Relaxed crystal structures

CuVO4 (Imma), relaxed in r2SCAN+U+rVV10:
{"group": "Imma", "cell": {"a": 5.596, "b": 6.107, "c": 7.463}, "sites": [["Cu", "4c", 0.25, 0.25, 0.25], ["V", "4e", 0, 0.25, 0.7111], ["O", "8h", 0, 0.0564, 0.2319], ["O", "8i", 0.2406, 0.25, 0.5803]]}

CuTaO4 (Imma), relaxed in r2SCAN+U+rVV10:
{"group": "Imma", "cell": {"a": 6.149, "b": 6.403, "c": 6.298}, "sites": [["Cu", "4c", 0.25, 0.25, 0.25], ["Ta", "4e", 0, 0.25, 0.6958], ["O", "8h", 0, 0.0586, 0.2918], ["O", "8i", 0.2843, 0.25, 0.5581]]}

CuAsO4 (Cmmm), relaxed in r2SCAN+U+rVV10:
{"group": "Cmmm", "cell": {"a": 6.078, "b": 6.342, "c": 2.901}, "sites": [["Cu", "2a", 0, 0, 0], ["As", "2c", 0.5, 0, 0.5], ["O", "4h", 0.2066, 0, 0.5], ["O", "4i", 0, 0.3131, 0]]}

CsCu3O4 (P4/mmm), relaxed in r2SCAN+U+rVV10:
{"group": "P4/mmm", "cell": {"a": 5.45, "c": 4.704}, "sites": [["Cs", "1d", 0.5, 0.5, 0.5], ["Cu", "1a", 0, 0, 0], ["Cu", "2f", 0, 0.5, 0], ["O", "4j", 0.2343, 0.2343, 0]]}

Cu2Si2O5 (Aea2), relaxed in r2SCAN+U+rVV10:
{"group": "Aea2", "cell": {"a": 6.54, "b": 14.6, "c": 5.078}, "sites": [["Cu", "8b", 0.2594, 0.1871, 0.182], ["Si", "8b", 0.8872, 0.0967, -0.0105], ["O", "4a", 0, 0, 0.9424], ["O", "8b", 0.0409, 0.1821, 0.9432], ["O", "8b", 0.8041, 0.1031, 0.289]]}

Cu2Si2O5 (Ccc2), relaxed in r2SCAN+U+rVV10:
{"group": "Ccc2", "cell": {"a": 6.564, "b": 15.907, "c": 5.068}, "sites": [["Cu", "8d", 0.5085, 0.4193, 0.182], ["Si", "8d", 0.136, 0.3386, 0.9901], ["O", "4c", 0.25, 0.25, 0.9425], ["O", "8d", 0.2934, 0.4155, 0.9417], ["O", "8d", 0.0556, 0.3442, 0.2912]]}

Cu2Si2O5 (P1), relaxed in r2SCAN+U+rVV10:
{"group": "P1", "cell": {"a": 6.587, "b": 7.937, "c": 5.063, "alpha": 84.77, "beta": 90.28, "gamma": 103.94}, "sites": [["Cu", "1a", 0.6344, 0.3476, 0.1203], ["Cu", "1a", 0.6105, 0.3456, 0.6281], ["Cu", "1a", 0.9137, 0.6383, 0.2364], ["Cu", "1a", 0.9185, 0.6325, 0.7449], ["Si", "1a", 0.2095, 0.1765, 0.9636], ["Si", "1a", 0.9384, 0.174, 0.4627], ["Si", "1a", 0.3288, 0.8081, 0.0142], ["Si", "1a", 0.6016, 0.8099, 0.5162], ["O", "1a", 0.2666, -0.0086, 0.9419], ["O", "1a", 0.7718, -0.0093, 0.4401], ["O", "1a", 0.4107, 0.3365, 0.8913], ["O", "1a", 0.8247, 0.3318, 0.3889], ["O", "1a", 0.1289, 0.6459, -0.0097], ["O", "1a", 0.713, 0.65, 0.4928], ["O", "1a", 0.1334, 0.1874, 0.2639], ["O", "1a", 0.0205, 0.1886, 0.763], ["O", "1a", 0.4077, 0.7968, 0.3174], ["O", "1a", 0.5184, 0.7999, 0.8179]]}

Cu2Si2O5 (I422), relaxed in r2SCAN+U+rVV10:
{"group": "I422", "cell": {"a": 8.341, "c": 16.321}, "sites": [["Cu", "16k", 0.5249, 0.2798, 0.4191], ["Si", "16k", 0.2076, 0.1688, 0.3377], ["O", "8j", 0.2226, 0.7226, 0.25], ["O", "16k", 0.0228, 0.2235, 0.3451], ["O", "16k", 0.3055, 0.2538, 0.4113]]}

Cu2Si2O5 (P21/c), relaxed in r2SCAN+U+rVV10:
{"group": "P2_1/n", "cell": {"a": 6.575, "b": 15.137, "c": 5.057, "beta": 90.32}, "sites": [["Cu", "4e", 0.0966, 0.0671, 0.3447], ["Cu", "4e", 0.1223, 0.0725, 0.8352], ["Si", "4e", 0.4689, 0.1533, 0.5227], ["Si", "4e", 0.74, 0.1611, 0.0241], ["O", "4e", 0.3433, 0.2437, 0.5716], ["O", "4e", 0.321, 0.0696, 0.5735], ["O", "4e", 0.9054, 0.0835, 0.0757], ["O", "4e", 0.5488, 0.1507, 0.2206], ["O", "4e", 0.6624, 0.152, 0.7213]]}

Cu2Si3O7 (P21/m), relaxed in r2SCAN+U+rVV10:
{"group": "P2_1/m", "cell": {"a": 6.677, "b": 20.419, "c": 5.032, "beta": 90.24}, "sites": [["Cu", "4f", 0.0903, 0.0527, 0.3425], ["Cu", "4f", 0.1162, 0.0553, 0.8351], ["Si", "4f", 0.4699, 0.1146, 0.515], ["Si", "4f", 0.7336, 0.1159, 0.0158], ["Si", "2e", 0.2388, 0.25, 0.5073], ["Si", "2e", 0.9688, 0.25, 0.0059], ["O", "4f", 0.3732, 0.1862, 0.5629], ["O", "4f", 0.8319, 0.187, 0.0623], ["O", "4f", 0.3098, 0.057, 0.5711], ["O", "4f", 0.899, 0.0595, 0.0741], ["O", "4f", 0.5436, 0.1081, 0.21], ["O", "4f", 0.6613, 0.1075, 0.7109], ["O", "2e", 0.161, 0.25, 0.2025], ["O", "2e", 0.0463, 0.25, 0.7022]]}

Cu2Si4O9 (P21/c), relaxed in r2SCAN+U+rVV10:
{"group": "P2_1/n", "cell": {"a": 6.707, "b": 25.243, "c": 5.027, "beta": 90.23}, "sites": [["Cu", "4e", 0.096, 0.0394, 0.3464], ["Cu", "4e", 0.1245, 0.0439, 0.8362], ["Si", "4e", 0.4744, 0.0856, 0.5123], ["Si", "4e", 0.732, 0.0924, 0.0124], ["Si", "4e", 0.2338, 0.1931, 0.4973], ["Si", "4e", 0.9662, 0.1979, -0.0042], ["O", "4e", 0.3725, 0.1429, 0.5603], ["O", "4e", 0.7999, 0.1533, 0.0518], ["O", "4e", 0.3173, 0.0386, 0.5731], ["O", "4e", 0.9133, 0.052, 0.0758], ["O", "4e", 0.5458, 0.0809, 0.2062], ["O", "4e", 0.6659, 0.0817, 0.7074], ["O", "4e", 0.1551, 0.1905, 0.1933], ["O", "4e", 0.0427, 0.1931, 0.6924], ["O", "4e", 0.3658, 0.2453, 0.5468]]}

Cu2Si3O7 (Cmc21), relaxed in r2SCAN+U+rVV10:
{"group": "Cmc2_1", "cell": {"a": 21.364, "b": 6.681, "c": 4.974}, "sites": [["Cu", "8b", 0.2522, 0.245, 0.318], ["Si", "8b", 0.1256, 0.3683, 0.5031], ["Si", "4a", 0, 0.1267, 0.4969], ["O", "8b", 0.0616, 0.253, 0.5702], ["O", "8b", 0.1859, 0.2276, 0.5606], ["O", "8b", 0.1273, 0.4319, 0.1884], ["O", "4a", 0, 0.0732, 0.1803]]}

Cu2Si3O7 (Cmc21), relaxed in r2SCAN+U+rVV10:
{"group": "Cmc2_1", "cell": {"a": 19.861, "b": 6.652, "c": 5.05}, "sites": [["Cu", "8b", 0.2017, 0.9911, 0.339], ["Si", "8b", 0.1388, 0.3656, 0.5282], ["Si", "4a", 0, 0.1335, 0.5149], ["O", "8b", 0.0654, 0.2683, 0.5728], ["O", "8b", 0.1987, 0.2054, 0.5782], ["O", "8b", 0.1464, 0.4459, 0.2275], ["O", "4a", 0, 0.0595, 0.21]]}

Cu2Si2O5 (C2), relaxed in r2SCAN+U+rVV10:
{"group": "C2", "cell": {"a": 15.696, "b": 4.787, "c": 6.685, "beta": 92.68}, "sites": [["Cu", "4c", 0.0233, 0, 0.3217], ["Cu", "4c", 0.0794, 0.5058, 0.5551], ["Si", "4c", 0.145, 0.1528, 0.9014], ["Si", "4c", 0.166, 0.6528, 0.1664], ["O", "4c", 0.0648, 0.2436, 0.7574], ["O", "4c", 0.1139, 0.7472, 0.3564], ["O", "4c", 0.1358, 0.8278, 0.9659], ["O", "4c", 0.149, 0.3267, 0.1111], ["O", "4c", 0.2327, 0.2026, 0.7871]]}
